Relaxed structures: P-3m1 CaMg2N2(0001) on P42/mnm MgF2(100)

8 cells of CaMg2N2(0001) on 6 of MgF2(100), with [1-100] along [001]; the film is strained by −0.8% and −2.4% in the plane and +1.2% along its normal. The learned potential PET-MAD placed the film on the substrate, for up to three pairs of terminations. DFT then relaxed up to 6 Å on each side of the interface, with the rest of the substrate held and the rest of the film rigid, and the same atoms of each slab alone.

The interface (24 Ca, 96 F, 96 Mg and 48 N atoms), relaxed in r2SCAN+rVV10:
264
Lattice="6.0533 0 0 0 13.759 0 0 0 50.4" pbc="T T F"
F 3.026 1.638 6.797
F 6.052 1.638 6.797
F 3.026 6.224 6.797
F 6.052 6.224 6.797
F 3.026 10.811 6.797
F 6.052 10.811 6.797
Mg 1.513 2.237 7.779
Mg 4.539 2.237 7.779
Mg 1.513 6.823 7.779
Mg 4.539 6.823 7.779
Mg 1.513 11.409 7.779
Mg 4.539 11.409 7.779
F 0 3.308 8.626
F 3.026 3.308 8.626
F 0 7.894 8.626
F 3.026 7.894 8.626
F 0 12.48 8.626
F 3.026 12.48 8.626
F 1.513 0.953 9.239
F 4.539 0.953 9.239
F 1.513 5.539 9.239
F 4.539 5.539 9.239
F 1.513 10.125 9.239
F 4.539 10.125 9.239
Mg 3.026 0.003 10.117
Mg 6.052 0.003 10.117
Mg 3.026 4.589 10.117
Mg 6.052 4.589 10.117
Mg 3.026 9.176 10.117
Mg 6.052 9.176 10.117
F 1.513 3.659 11.005
F 4.54 3.659 11.005
F 1.513 8.246 11.005
F 4.54 8.246 11.005
F 1.513 12.832 11.005
F 4.54 12.832 11.005
F 0 1.375 11.526
F 3.027 1.375 11.526
F 0 5.961 11.526
F 3.027 5.961 11.526
F 0 10.547 11.526
F 3.027 10.547 11.526
Mg 1.513 2.293 12.427
Mg 4.54 2.293 12.427
Mg 1.513 6.88 12.427
Mg 4.54 6.88 12.427
Mg 1.513 11.466 12.427
Mg 4.54 11.466 12.427
F 0 3.198 13.332
F 3.027 3.198 13.332
F 0 7.784 13.332
F 3.027 7.784 13.332
F 0 12.371 13.332
F 3.027 12.371 13.332
F 1.513 0.905 13.815
F 4.54 0.905 13.815
F 1.513 5.491 13.815
F 4.54 5.491 13.815
F 1.513 10.078 13.815
F 4.54 10.078 13.815
Mg 0 0 14.72
Mg 3.027 0 14.72
Mg 0 4.586 14.72
Mg 3.027 4.586 14.72
Mg 0 9.173 14.72
Mg 3.027 9.173 14.72
F 1.513 3.681 15.625
F 4.54 3.681 15.625
F 1.513 8.268 15.625
F 4.54 8.268 15.625
F 1.513 12.854 15.625
F 4.54 12.854 15.625
F 0 1.388 16.108
F 3.027 1.388 16.108
F 0 5.975 16.108
F 3.027 5.975 16.108
F 0 10.561 16.108
F 3.027 10.561 16.108
Mg 1.513 2.293 17.013
Mg 4.54 2.293 17.013
Mg 1.513 6.88 17.013
Mg 4.54 6.88 17.013
Mg 1.513 11.466 17.013
Mg 4.54 11.466 17.013
F 0 3.198 17.918
F 3.027 3.198 17.918
F 0 7.784 17.918
F 3.027 7.784 17.918
F 0 12.371 17.918
F 3.027 12.371 17.918
F 1.513 0.905 18.401
F 4.54 0.905 18.401
F 1.513 5.491 18.401
F 4.54 5.491 18.401
F 1.513 10.078 18.401
F 4.54 10.078 18.401
Mg 0 0 19.306
Mg 3.027 0 19.306
Mg 0 4.586 19.306
Mg 3.027 4.586 19.306
Mg 0 9.173 19.306
Mg 3.027 9.173 19.306
F 1.508 3.655 20.178
F 4.547 3.656 20.173
F 1.516 8.24 20.205
F 4.54 8.239 20.2
F 1.518 12.816 20.199
F 4.537 12.816 20.207
F 6.05 1.329 20.765
F 3.036 1.351 20.754
F 0.007 5.945 20.752
F 3.028 5.917 20.787
F 0.006 10.518 20.768
F 3.026 10.516 20.779
Mg 1.49 2.341 21.64
Mg 4.569 2.336 21.629
Mg 4.55 6.868 21.644
Mg 1.516 11.472 21.629
Mg 4.541 11.47 21.637
Mg 1.514 6.865 21.654
F 3.044 3.287 22.384
F 6.044 3.258 22.51
F 0.006 7.869 22.464
F 3.034 7.89 22.454
F 0.011 12.436 22.473
F 3.017 12.411 22.534
F 1.544 0.99 23.077
F 4.571 10.189 23.147
F 4.508 1.047 23.189
F 1.526 5.66 23.237
F 4.544 5.698 23.226
F 1.501 10.222 23.214
Mg 3.04 4.533 23.807
Mg 6.041 0.019 23.856
Mg 0.021 9.085 23.942
Mg 3.034 9.157 23.92
Mg 3.034 13.735 23.981
Mg 0.079 4.826 24.531
F 1.634 3.547 24.713
F 1.559 8.229 24.781
F 4.585 12.831 24.771
F 4.438 3.855 24.905
F 4.532 8.397 24.86
F 1.454 13.177 24.94
N 0.312 5.356 26.554
Mg 1.41 3.53 26.733
Mg 1.375 7.146 26.665
Mg 4.298 5.271 26.812
Mg 4.375 8.694 26.849
Mg 4.385 12.226 26.771
Mg 1.327 0.111 26.876
Mg 4.356 1.968 26.878
Mg 1.31 10.51 26.946
N 3.348 0.202 27.436
N 3.342 10.468 27.357
N 0.313 1.882 27.483
N 3.336 7.005 27.562
N 0.312 8.768 27.558
N 0.299 12.194 27.619
N 3.335 3.614 27.678
Ca 5.354 0.138 29.058
Ca 2.314 1.886 29.067
Ca 5.33 3.509 29.146
Ca 2.421 5.324 29.088
Ca 5.346 7.109 29.091
Ca 2.319 8.725 29.061
Ca 5.343 10.495 29.066
Ca 2.345 12.212 29.094
N 1.353 0.154 30.723
N 4.38 1.882 30.729
N 1.325 3.598 30.712
N 4.374 5.315 30.696
N 1.336 7.03 30.699
N 4.374 8.745 30.71
N 1.353 10.474 30.719
N 4.363 12.194 30.717
Mg 3.356 0.16 31.281
Mg 0.333 1.858 31.292
Mg 3.337 3.59 31.275
Mg 0.325 5.318 31.273
Mg 3.348 7.038 31.278
Mg 0.331 8.766 31.273
Mg 3.351 10.468 31.277
Mg 0.325 12.193 31.266
Mg 1.349 0.154 32.999
Mg 4.376 1.874 32.999
Mg 1.349 3.594 32.999
Mg 4.376 5.314 32.999
Mg 1.349 7.034 32.999
Mg 4.376 8.754 32.999
Mg 1.349 10.474 32.999
Mg 4.376 12.194 32.999
N 3.354 0.154 33.566
N 0.328 1.874 33.566
N 3.354 3.594 33.566
N 0.328 5.314 33.566
N 3.354 7.034 33.566
N 0.328 8.754 33.566
N 3.354 10.473 33.566
N 0.328 12.193 33.566
Ca 5.379 0.154 35.197
Ca 2.352 1.874 35.197
Ca 5.379 3.594 35.197
Ca 2.352 5.314 35.197
Ca 5.379 7.034 35.197
Ca 2.352 8.754 35.197
Ca 5.379 10.473 35.197
Ca 2.352 12.193 35.197
N 1.352 0.154 36.828
N 4.378 1.874 36.828
N 1.352 3.594 36.828
N 4.378 5.314 36.828
N 1.352 7.034 36.828
N 4.378 8.753 36.828
N 1.352 10.473 36.828
N 4.378 12.193 36.828
Mg 3.357 0.154 37.395
Mg 0.331 1.874 37.395
Mg 3.357 3.594 37.395
Mg 0.331 5.314 37.395
Mg 3.357 7.033 37.395
Mg 0.331 8.753 37.395
Mg 3.357 10.473 37.395
Mg 0.331 12.193 37.395
Mg 1.357 0.153 39.109
Mg 4.383 1.873 39.109
Mg 1.357 3.593 39.109
Mg 4.383 5.313 39.109
Mg 1.357 7.033 39.109
Mg 4.383 8.753 39.109
Mg 1.357 10.473 39.109
Mg 4.383 12.193 39.109
N 3.363 0.153 39.661
N 0.337 1.873 39.661
N 3.363 3.593 39.661
N 0.337 5.313 39.661
N 3.363 7.032 39.661
N 0.337 8.752 39.661
N 3.363 10.472 39.661
N 0.337 12.192 39.661
Ca 5.404 0.156 41.302
Ca 2.378 1.876 41.302
Ca 5.404 3.595 41.302
Ca 2.378 5.315 41.302
Ca 5.404 7.035 41.302
Ca 2.378 8.755 41.302
Ca 5.404 10.475 41.302
Ca 2.378 12.195 41.302
N 1.377 0.15 42.911
N 4.404 1.87 42.911
N 1.377 3.59 42.911
N 4.404 5.31 42.911
N 1.377 7.03 42.911
N 4.404 8.75 42.911
N 1.377 10.47 42.911
N 4.404 12.189 42.911
Mg 3.387 0.15 43.518
Mg 0.36 1.87 43.518
Mg 3.387 3.59 43.518
Mg 0.36 5.31 43.518
Mg 3.387 7.03 43.518
Mg 0.36 8.75 43.518
Mg 3.387 10.47 43.518
Mg 0.36 12.19 43.518

The strained slab of P-3m1 CaMg2N2(0001) alone (24 Ca, 48 Mg and 48 N atoms), relaxed in r2SCAN+rVV10:
120
Lattice="6.0533 0 0 0 13.759 0 0 0 30.24" pbc="T T F"
Mg 1.336 0.167 6.798
Mg 4.363 1.887 6.798
Mg 1.336 3.607 6.798
Mg 4.363 5.327 6.798
Mg 1.336 7.047 6.798
Mg 4.363 8.767 6.798
Mg 1.336 10.486 6.798
Mg 4.363 12.207 6.798
N 3.348 0.167 7.415
N 0.321 1.887 7.416
N 3.348 3.607 7.416
N 0.321 5.327 7.416
N 3.348 7.047 7.416
N 0.321 8.767 7.416
N 3.348 10.487 7.416
N 0.321 12.207 7.415
Ca 5.379 0.167 9.011
Ca 2.352 1.887 9.011
Ca 5.379 3.607 9.013
Ca 2.352 5.327 9.011
Ca 5.379 7.047 9.011
Ca 2.352 8.767 9.013
Ca 5.379 10.487 9.011
Ca 2.353 12.207 9.012
N 1.361 0.167 10.636
N 4.388 1.887 10.636
N 1.361 3.607 10.636
N 4.388 5.327 10.636
N 1.361 7.047 10.636
N 4.387 8.767 10.636
N 1.361 10.486 10.636
N 4.387 12.206 10.636
Mg 3.369 0.167 11.204
Mg 0.342 1.887 11.204
Mg 3.368 3.607 11.204
Mg 0.342 5.327 11.204
Mg 3.368 7.046 11.204
Mg 0.342 8.767 11.204
Mg 3.369 10.486 11.204
Mg 0.342 12.206 11.204
Mg 1.366 0.167 12.922
Mg 4.393 1.887 12.922
Mg 1.366 3.607 12.922
Mg 4.393 5.327 12.922
Mg 1.366 7.047 12.922
Mg 4.393 8.767 12.922
Mg 1.366 10.487 12.922
Mg 4.393 12.207 12.922
N 3.371 0.167 13.489
N 0.345 1.887 13.489
N 3.371 3.607 13.489
N 0.345 5.327 13.489
N 3.371 7.047 13.489
N 0.345 8.767 13.489
N 3.371 10.486 13.489
N 0.345 12.206 13.489
Ca 5.396 0.167 15.12
Ca 2.369 1.887 15.12
Ca 5.396 3.607 15.12
Ca 2.369 5.327 15.12
Ca 5.396 7.047 15.12
Ca 2.369 8.767 15.12
Ca 5.396 10.486 15.12
Ca 2.369 12.206 15.12
N 1.369 0.167 16.751
N 4.396 1.887 16.751
N 1.369 3.607 16.751
N 4.396 5.327 16.751
N 1.369 7.046 16.751
N 4.396 8.766 16.751
N 1.369 10.486 16.751
N 4.396 12.206 16.751
Mg 3.374 0.167 17.318
Mg 0.348 1.887 17.318
Mg 3.374 3.607 17.318
Mg 0.348 5.327 17.318
Mg 3.374 7.046 17.318
Mg 0.348 8.766 17.318
Mg 3.374 10.486 17.318
Mg 0.348 12.206 17.318
Mg 1.374 0.166 19.032
Mg 4.401 1.886 19.032
Mg 1.374 3.606 19.032
Mg 4.401 5.326 19.032
Mg 1.374 7.046 19.032
Mg 4.401 8.766 19.032
Mg 1.374 10.486 19.032
Mg 4.401 12.206 19.032
N 3.381 0.166 19.583
N 0.354 1.886 19.583
N 3.381 3.606 19.583
N 0.354 5.326 19.583
N 3.381 7.045 19.583
N 0.354 8.765 19.583
N 3.381 10.485 19.583
N 0.354 12.205 19.583
Ca 5.421 0.169 21.225
Ca 2.395 1.889 21.225
Ca 5.421 3.608 21.225
Ca 2.395 5.328 21.225
Ca 5.421 7.048 21.225
Ca 2.395 8.768 21.225
Ca 5.421 10.488 21.225
Ca 2.395 12.208 21.225
N 1.395 0.163 22.834
N 4.421 1.883 22.834
N 1.395 3.603 22.834
N 4.421 5.323 22.834
N 1.395 7.043 22.834
N 4.421 8.763 22.834
N 1.395 10.482 22.834
N 4.421 12.202 22.834
Mg 3.404 0.164 23.441
Mg 0.377 1.883 23.441
Mg 3.404 3.603 23.441
Mg 0.377 5.323 23.441
Mg 3.404 7.043 23.441
Mg 0.377 8.763 23.441
Mg 3.404 10.483 23.441
Mg 0.377 12.203 23.441
